Relaxed structures: P63/mmc MoS2(0001) on Pbcn CaB2O4(001)

11 cells of MoS2(0001) on 2 of CaB2O4(001), with [5-4-10] along [010]; the film is strained by +4.5% and −0.9% in the plane and −0.4% along its normal. The learned potential PET-MAD placed the film on the substrate, for up to three pairs of terminations. DFT then relaxed up to 6 Å on each side of the interface, with the rest of the substrate held and the rest of the film rigid, and the same atoms of each slab alone.

The interface (48 B, 24 Ca, 44 Mo, 96 O and 88 S atoms), relaxed in r2SCAN+rVV10:
300
Lattice="8.5528 0 0 0 11.6217 0 0 0 56" pbc="T T F"
O 1.143 0.951 7.513
O 5.42 0.951 7.513
B 1.548 2.208 7.487
B 5.825 2.208 7.487
O 2.939 2.421 7.513
O 7.215 2.421 7.513
O 0.8 3.383 7.514
O 5.076 3.383 7.514
B 3.686 3.597 7.486
B 7.962 3.597 7.486
O 3.28 4.854 7.507
O 7.556 4.854 7.507
Ca 1.238 5.715 8.249
Ca 5.515 5.715 8.249
Ca 3.379 0.091 8.252
Ca 7.655 0.091 8.252
O 0.584 8.207 8.446
O 4.861 8.207 8.446
O 2.722 9.221 8.45
O 6.998 9.221 8.45
B 3.49 8.093 8.753
B 7.766 8.093 8.753
B 1.351 9.335 8.756
B 5.628 9.335 8.756
O 3.035 6.958 9.252
O 7.312 6.958 9.252
O 0.894 10.467 9.258
O 5.17 10.467 9.258
O 3.296 1.006 10.324
O 7.572 1.006 10.324
O 1.158 4.804 10.323
O 5.434 4.804 10.323
B 2.864 2.239 10.546
B 7.141 2.239 10.546
B 0.726 3.57 10.544
B 5.003 3.57 10.544
O 1.483 2.417 10.686
O 5.76 2.417 10.686
O 3.622 3.392 10.686
O 7.898 3.392 10.686
Ca 3.125 5.844 11.275
Ca 7.401 5.844 11.275
Ca 0.986 11.585 11.277
Ca 5.262 11.585 11.277
O 3.606 8.224 11.972
O 7.882 8.224 11.972
O 1.468 9.208 11.977
O 5.744 9.208 11.977
B 0.714 8.051 12.076
B 4.99 8.051 12.076
B 2.852 9.381 12.077
B 7.128 9.381 12.077
O 1.151 6.813 12.236
O 5.427 6.813 12.236
O 3.289 10.62 12.236
O 7.565 10.62 12.236
O 0.988 1.002 13.375
O 5.264 1.002 13.375
O 3.126 4.809 13.375
O 7.402 4.809 13.375
B 1.423 2.235 13.576
B 5.699 2.235 13.576
B 3.561 3.575 13.576
B 7.838 3.575 13.576
O 2.809 2.413 13.708
O 7.086 2.413 13.708
O 0.671 3.398 13.708
O 4.948 3.398 13.708
Ca 3.301 0 14.331
Ca 7.577 0 14.331
Ca 1.163 5.811 14.331
Ca 5.439 5.811 14.331
O 0.671 8.224 14.955
O 4.948 8.224 14.955
O 2.809 9.209 14.955
O 7.086 9.209 14.955
B 3.561 8.046 15.086
B 7.838 8.046 15.086
B 1.423 9.386 15.086
B 5.699 9.386 15.086
O 3.126 6.813 15.288
O 7.402 6.813 15.288
O 0.988 10.62 15.288
O 5.264 10.62 15.288
O 3.289 1.002 16.427
O 7.565 1.002 16.427
O 1.151 4.809 16.427
O 5.427 4.809 16.427
B 2.853 2.235 16.628
B 7.13 2.235 16.628
B 0.715 3.575 16.628
B 4.992 3.575 16.628
O 1.467 2.413 16.76
O 5.743 2.413 16.76
O 3.605 3.398 16.76
O 7.882 3.398 16.76
Ca 0.975 0 17.383
Ca 5.252 0 17.383
Ca 3.114 5.811 17.383
Ca 7.39 5.811 17.383
O 3.605 8.224 18.007
O 7.882 8.224 18.007
O 1.467 9.209 18.007
O 5.743 9.209 18.007
B 0.715 8.046 18.138
B 4.992 8.046 18.138
B 2.853 9.386 18.138
B 7.13 9.386 18.138
O 1.151 6.813 18.34
O 5.427 6.813 18.34
O 3.289 10.62 18.34
O 7.565 10.62 18.34
O 0.98 0.986 19.485
O 5.258 0.987 19.48
O 3.117 4.812 19.478
O 7.395 4.807 19.471
B 1.415 2.231 19.619
B 5.691 2.231 19.618
B 3.552 3.567 19.611
B 7.829 3.565 19.619
O 2.801 2.406 19.702
O 7.077 2.406 19.72
O 0.662 3.391 19.711
O 4.939 3.392 19.697
Ca 3.274 0.036 20.43
Ca 7.547 0.037 20.431
Ca 1.13 5.758 20.425
Ca 5.411 5.756 20.423
O 0.614 8.22 21.012
O 4.887 8.219 21.004
O 2.75 9.196 21.006
O 7.028 9.187 21
B 7.785 8.033 21.148
B 5.648 9.372 21.147
B 3.505 8.04 21.152
B 1.369 9.376 21.157
O 3.076 6.807 21.393
O 7.362 6.795 21.369
O 0.938 10.608 21.396
O 5.226 10.607 21.382
O 3.416 1.198 22.432
O 5.537 4.591 22.433
O 7.639 1.166 22.472
O 1.237 4.605 22.451
B 2.94 2.291 22.996
B 7.198 2.279 23.032
B 0.791 3.493 23.006
B 5.07 3.503 23.015
O 1.567 2.372 23.32
O 3.697 3.416 23.344
O 5.834 2.389 23.379
O 7.98 3.392 23.359
Ca 7.301 5.858 23.441
Ca 5.167 11.546 23.447
Ca 3.012 5.867 23.455
Ca 0.873 11.536 23.468
O 7.732 8.217 23.998
O 5.252 6.748 24.093
O 0.969 6.752 24.131
B 0.568 8.009 24.098
B 4.85 8.006 24.103
O 3.458 8.221 24.098
O 1.319 9.182 24.101
O 5.596 9.182 24.072
B 2.712 9.396 24.108
B 6.988 9.388 24.095
O 3.117 10.653 24.074
O 7.403 10.639 24.159
S 0.573 0.361 26.983
S 3.681 1.419 26.978
S 6.787 2.486 26.966
S 1.35 3.557 26.969
S 4.455 4.618 26.98
S 7.561 5.679 26.981
S 2.14 6.737 27.021
S 5.224 7.793 27.045
S 8.343 8.839 27.035
S 5.99 10.936 27.01
S 2.9 9.866 27.05
Mo 7.296 0.721 28.517
Mo 1.856 1.779 28.51
Mo 4.968 2.832 28.508
Mo 8.076 3.888 28.504
Mo 2.635 4.945 28.529
Mo 5.743 6.003 28.536
Mo 0.305 7.058 28.544
Mo 3.412 8.111 28.588
Mo 6.519 9.177 28.565
Mo 1.078 10.227 28.559
Mo 4.184 11.285 28.553
S 6.787 2.498 30.045
S 1.337 3.544 30.048
S 0.563 0.399 30.062
S 3.672 1.454 30.058
S 4.456 4.594 30.059
S 7.567 5.646 30.06
S 2.115 6.697 30.094
S 5.245 7.763 30.105
S 8.345 8.826 30.096
S 2.896 9.897 30.11
S 6.013 10.963 30.083
S 7.274 0.689 33.172
S 1.831 1.746 33.172
S 4.941 2.802 33.172
S 8.052 3.859 33.172
S 2.609 4.915 33.172
S 5.719 5.972 33.172
S 0.276 7.028 33.172
S 3.386 8.085 33.172
S 6.497 9.141 33.172
S 1.054 10.198 33.172
S 4.164 11.254 33.172
Mo 0.544 0.349 34.713
Mo 3.655 1.405 34.713
Mo 6.765 2.462 34.713
Mo 1.322 3.518 34.713
Mo 4.432 4.575 34.713
Mo 7.542 5.631 34.713
Mo 2.099 6.688 34.713
Mo 5.21 7.744 34.713
Mo 8.32 8.801 34.713
Mo 2.877 9.858 34.713
Mo 5.987 10.914 34.713
S 7.277 0.69 36.255
S 1.834 1.746 36.255
S 4.944 2.803 36.255
S 8.054 3.86 36.255
S 2.611 4.916 36.255
S 5.721 5.972 36.255
S 0.279 7.029 36.255
S 3.389 8.086 36.255
S 6.499 9.142 36.255
S 1.056 10.199 36.255
S 4.167 11.255 36.255
S 0.548 0.348 39.345
S 3.658 1.405 39.345
S 6.768 2.461 39.345
S 1.325 3.518 39.345
S 4.436 4.574 39.345
S 7.546 5.631 39.345
S 2.103 6.687 39.345
S 5.213 7.744 39.345
S 8.323 8.8 39.345
S 2.881 9.857 39.345
S 5.991 10.913 39.345
Mo 7.277 0.688 40.888
Mo 1.835 1.744 40.888
Mo 4.945 2.801 40.888
Mo 8.055 3.857 40.888
Mo 2.612 4.914 40.888
Mo 5.722 5.97 40.888
Mo 0.28 7.027 40.888
Mo 3.39 8.084 40.888
Mo 6.5 9.14 40.888
Mo 1.057 10.197 40.888
Mo 4.167 11.253 40.888
S 0.547 0.347 42.43
S 3.657 1.403 42.43
S 6.767 2.46 42.43
S 1.324 3.517 42.43
S 4.434 4.573 42.43
S 7.545 5.63 42.43
S 2.102 6.686 42.43
S 5.212 7.743 42.43
S 8.322 8.799 42.43
S 2.879 9.856 42.43
S 5.989 10.912 42.43
S 7.27 0.688 45.486
S 1.827 1.745 45.486
S 4.937 2.801 45.486
S 8.047 3.858 45.486
S 2.604 4.914 45.486
S 5.715 5.971 45.486
S 0.272 7.027 45.486
S 3.382 8.084 45.486
S 6.492 9.14 45.486
S 1.049 10.197 45.486
S 4.16 11.254 45.486
Mo 0.54 0.347 47.028
Mo 3.65 1.403 47.028
Mo 6.76 2.46 47.028
Mo 1.317 3.516 47.028
Mo 4.427 4.573 47.028
Mo 7.537 5.629 47.028
Mo 2.095 6.686 47.028
Mo 5.205 7.742 47.028
Mo 8.315 8.799 47.028
Mo 2.872 9.855 47.028
Mo 5.982 10.912 47.028
S 7.271 0.689 48.569
S 1.829 1.745 48.569
S 4.939 2.802 48.569
S 8.049 3.858 48.569
S 2.606 4.915 48.569
S 5.716 5.971 48.569
S 0.274 7.028 48.569
S 3.384 8.084 48.569
S 6.494 9.141 48.569
S 1.051 10.197 48.569
S 4.161 11.254 48.569

The strained slab of P63/mmc MoS2(0001) alone (44 Mo and 88 S atoms), relaxed in r2SCAN+rVV10:
132
Lattice="8.5528 0 0 0 11.6217 0 0 0 34.56" pbc="T T F"
S 0.539 0.344 6.503
S 3.649 1.4 6.503
S 6.759 2.457 6.503
S 1.317 3.513 6.503
S 4.427 4.57 6.503
S 7.537 5.626 6.503
S 2.094 6.683 6.503
S 5.204 7.739 6.503
S 8.314 8.796 6.503
S 2.872 9.853 6.503
S 5.982 10.909 6.503
Mo 7.271 0.685 8.039
Mo 1.829 1.741 8.039
Mo 4.939 2.798 8.039
Mo 8.049 3.854 8.039
Mo 2.606 4.911 8.039
Mo 5.716 5.967 8.039
Mo 0.273 7.024 8.039
Mo 3.384 8.08 8.039
Mo 6.494 9.137 8.039
Mo 1.051 10.193 8.039
Mo 4.161 11.25 8.039
S 0.54 0.344 9.576
S 3.65 1.401 9.576
S 6.76 2.457 9.576
S 1.317 3.514 9.576
S 4.427 4.57 9.576
S 7.537 5.627 9.576
S 2.095 6.683 9.576
S 5.205 7.74 9.576
S 8.315 8.796 9.576
S 2.872 9.853 9.576
S 5.982 10.909 9.576
S 7.263 0.677 12.65
S 1.821 1.734 12.65
S 4.931 2.79 12.65
S 8.041 3.847 12.65
S 2.598 4.903 12.65
S 5.708 5.96 12.65
S 0.266 7.016 12.65
S 3.376 8.073 12.65
S 6.486 9.129 12.65
S 1.043 10.186 12.65
S 4.153 11.242 12.65
Mo 0.534 0.337 14.191
Mo 3.644 1.393 14.191
Mo 6.754 2.45 14.191
Mo 1.311 3.506 14.191
Mo 4.421 4.563 14.191
Mo 7.531 5.62 14.191
Mo 2.089 6.676 14.191
Mo 5.199 7.733 14.191
Mo 8.309 8.789 14.191
Mo 2.866 9.846 14.191
Mo 5.976 10.902 14.191
S 7.266 0.678 15.732
S 1.823 1.734 15.732
S 4.933 2.791 15.732
S 8.043 3.848 15.732
S 2.601 4.904 15.732
S 5.711 5.961 15.732
S 0.268 7.017 15.732
S 3.378 8.074 15.732
S 6.488 9.13 15.732
S 1.046 10.187 15.732
S 4.156 11.243 15.732
S 0.537 0.336 18.823
S 3.647 1.393 18.823
S 6.757 2.449 18.823
S 1.315 3.506 18.823
S 4.425 4.562 18.823
S 7.535 5.619 18.823
S 2.092 6.675 18.823
S 5.202 7.732 18.823
S 8.312 8.788 18.823
S 2.87 9.845 18.823
S 5.98 10.901 18.823
Mo 7.267 0.676 20.365
Mo 1.824 1.733 20.365
Mo 4.934 2.789 20.365
Mo 8.044 3.846 20.365
Mo 2.602 4.902 20.365
Mo 5.712 5.959 20.365
Mo 0.269 7.015 20.365
Mo 3.379 8.072 20.365
Mo 6.489 9.128 20.365
Mo 1.046 10.185 20.365
Mo 4.157 11.241 20.365
S 0.536 0.335 21.907
S 3.646 1.392 21.907
S 6.756 2.448 21.907
S 1.313 3.505 21.907
S 4.424 4.561 21.907
S 7.534 5.618 21.907
S 2.091 6.674 21.907
S 5.201 7.731 21.907
S 8.311 8.787 21.907
S 2.868 9.844 21.907
S 5.979 10.9 21.907
S 7.259 0.676 24.964
S 1.816 1.733 24.964
S 4.926 2.789 24.964
S 8.036 3.846 24.964
S 2.594 4.902 24.964
S 5.704 5.959 24.964
S 0.261 7.016 24.964
S 3.371 8.072 24.964
S 6.481 9.129 24.964
S 1.039 10.185 24.964
S 4.149 11.242 24.964
Mo 0.529 0.335 26.505
Mo 3.639 1.391 26.505
Mo 6.749 2.448 26.505
Mo 1.306 3.504 26.505
Mo 4.416 4.561 26.505
Mo 7.527 5.617 26.505
Mo 2.084 6.674 26.505
Mo 5.194 7.73 26.505
Mo 8.304 8.787 26.505
Mo 2.861 9.843 26.505
Mo 5.971 10.9 26.505
S 7.26 0.677 28.046
S 1.818 1.733 28.046
S 4.928 2.79 28.046
S 8.038 3.846 28.046
S 2.595 4.903 28.046
S 5.705 5.959 28.046
S 0.263 7.016 28.046
S 3.373 8.072 28.046
S 6.483 9.129 28.046
S 1.04 10.185 28.046
S 4.15 11.242 28.046
